Relaxed point defects in MgZr4N5 (I4/m)

Each is one defect in a periodic cell, named by the atoms that it adds and removes. Nearby atoms may have rearranged, and its site needn't be the most stable one. Unless it was free, the lattice is the bulk crystal's, which may come from another functional.

One interstitial F atom (FMg8N40Zr32), relaxed in PBEsol with the lattice free:
81
Lattice="-7.1729 7.1746 -0.0147 7.1642 0.0098 -9.0506 14.3208 -14.3373 -18.0916" pbc="T T T"
N 18.58 -12.878 -24.881
Mg 17.886 -10.751 -24.888
Zr 15.034 -9.29 -24.91
N 14.307 -7.156 -24.9
Zr 15.747 -11.486 -22.635
N 17.877 -10.759 -22.623
N 14.998 -9.287 -22.633
N 12.172 -7.838 -22.64
Mg 14.306 -7.151 -22.631
Zr 11.471 -5.737 -22.631
N 15.737 -11.452 -20.359
N 12.862 -10.066 -20.366
Zr 12.177 -7.897 -20.359
N 14.311 -7.157 -20.359
N 11.419 -5.707 -20.367
Mg 10.717 -3.585 -20.375
Zr 15.042 -9.294 -20.349
Zr 9.277 -6.433 -20.342
N 13.619 -12.19 -18.106
Zr 12.869 -10.007 -18.106
Zr 9.989 -8.628 -18.1
N 12.173 -7.855 -18.11
Mg 7.159 -7.17 -18.061
Mg 14.315 -7.161 -18.095
N 9.325 -6.461 -18.08
Zr 11.481 -5.716 -18.109
Zr 8.59 -4.317 -18.105
N 10.726 -3.582 -18.108
N 7.833 -2.122 -18.11
N 10.021 -8.616 -15.85
Zr 12.164 -7.933 -15.859
Zr 6.398 -5.035 -15.855
Mg 10.734 -3.569 -15.853
N 5.699 -2.894 -15.85
Zr 7.902 -2.16 -15.868
N 7.139 0.012 -15.855
Zr 9.28 -6.417 -15.847
N 11.431 -5.72 -15.827
N 8.595 -4.271 -15.844
N 4.819 -0.916 -13.742
Zr 9.958 -8.609 -13.58
N 9.296 -6.463 -13.58
N 6.446 -5.037 -13.588
Zr 8.576 -4.315 -13.573
N 10.732 -3.596 -13.59
Zr 5.69 -2.859 -13.593
N 7.833 -2.13 -13.581
Zr 4.269 1.499 -13.606
F 5.938 0.578 -12.629
Zr 6.408 -5.035 -11.309
N 8.59 -4.273 -11.312
N 5.701 -2.879 -11.33
Zr 7.907 -2.123 -11.286
N 2.883 -1.451 -11.325
Zr 4.979 -0.767 -11.28
Zr 2.11 0.756 -11.317
N 4.193 1.506 -11.283
Mg 3.557 3.595 -11.318
N 6.461 -5.031 -9.059
Zr 5.713 -2.836 -9.056
Zr 2.81 -1.441 -9.054
N 5.001 -0.696 -9.066
N 2.114 0.695 -9.063
Zr 4.304 1.458 -9.063
Zr 1.427 2.842 -9.06
N 3.565 3.599 -9.049
N 0.69 5.012 -9.04
N 2.875 -1.452 -6.793
Zr 5.007 -0.73 -6.812
Zr 2.148 0.751 -6.813
Zr -0.757 2.167 -6.815
N 1.429 2.9 -6.804
N -1.474 4.293 -6.81
Mg 0.151 -0.083 -4.679
N -0.657 2.394 -4.663
Zr 2.841 -1.451 -4.527
N 2.128 0.705 -4.529
Zr -1.466 4.372 -4.546
N -4.281 5.721 -2.276
Zr -0.758 2.174 -2.24
N 0.17 -0.085 -2.008
